Relaxed point defects in Li2TiO3 (C2/c)

Each is one defect in a periodic cell, named by the atoms that it adds and removes. Nearby atoms may have rearranged, and its site needn't be the most stable one. Unless it was free, the lattice is the bulk crystal's, which may come from another functional.

One O vacancy (Li32O47Ti16), relaxed in r2SCAN:
95
Lattice="10.0934 0 -0.0027 -5.0467 8.761 0.0013 -6.7658 17.522 9.5435" pbc="T T T"
Li 3.706 2.169 0.002
Li 6.328 3.704 0.003
Li 6.298 6.53 0.002
Li 3.831 8.083 0.005
Li 1.343 3.805 0.055
O 8.105 3.504 1.256
O 2.991 3.581 1.256
O 0.318 5.127 1.276
O 5.364 5.126 1.288
O -2.058 6.685 1.292
O 2.994 6.681 1.286
O 5.501 7.938 1.259
O 0.472 7.955 1.264
O -2.31 9.534 1.281
O 2.834 9.486 1.287
O 0.474 11.057 1.295
Li 2.085 5.105 2.37
Li 7.124 5.127 2.389
Ti -0.405 6.524 2.368
Ti 4.625 6.565 2.352
Ti -2.927 8.024 2.367
Ti 2.091 8.04 2.353
Li -0.42 9.488 2.383
Ti 2.057 10.96 2.376
Ti -0.489 12.417 2.373
Li 4.552 9.392 2.462
Ti -2.96 10.928 2.476
Ti -5.506 12.408 2.47
O -3.747 9.518 3.445
O 3.758 11.022 3.447
O 1.191 6.686 3.459
O 6.239 6.693 3.457
O 3.712 7.929 3.485
O -1.346 7.985 3.467
O 1.37 9.502 3.459
O -1.303 11.097 3.499
O -3.857 12.319 3.54
O 1.238 12.324 3.472
O -6.192 13.925 3.493
O -1.155 13.881 3.458
Li 0.467 13.855 4.749
Li -2.129 15.332 4.743
Li -4.692 16.818 4.743
Li 2.977 9.447 4.762
Li -2.043 9.452 4.793
Li 0.39 10.979 4.768
Li 5.423 10.952 4.775
Li -2.179 12.446 4.784
Li 2.845 12.425 4.787
Li -4.564 13.855 4.77
Li -7.169 15.351 4.755
Li 0.341 16.798 4.753
O -2.907 13.959 6.047
O 2.137 13.963 6.037
O -5.436 18.341 6.049
O -0.391 18.337 6.049
O -0.557 12.401 6.081
O 4.479 12.396 6.066
O -5.43 15.217 6.065
O -0.384 15.214 6.064
O -3.083 16.781 6.065
O 1.97 16.787 6.059
O -7.955 19.594 6.079
O -2.914 19.599 6.064
Ti -1.28 13.867 7.12
Ti 3.761 13.862 7.112
Li -6.334 16.771 7.138
Li -1.287 16.78 7.144
Ti -3.815 18.242 7.106
Ti 1.23 18.238 7.106
Li -8.865 21.162 7.142
Ti -3.809 15.326 7.177
Ti 1.241 15.332 7.177
Ti -6.336 19.719 7.212
Ti -1.298 19.714 7.191
Li -3.817 21.164 7.16
O -2.189 15.219 8.232
O 2.86 15.216 8.224
O -4.542 16.773 8.231
O 0.508 16.779 8.225
O -4.719 19.58 8.245
O 0.325 19.596 8.235
O -2.023 21.164 8.232
O -7.239 18.347 8.276
O -2.194 18.342 8.256
O -7.057 21.163 8.253
O -9.755 22.715 8.252
O -4.705 22.729 8.255
Li -5.495 18.058 9.447
Li -0.525 18.208 9.535
Li 1.889 19.671 9.465
Li -8.038 22.549 9.532
Li -3.014 22.594 9.532
Li -5.506 24.096 9.538
Li -7.954 25.557 9.522
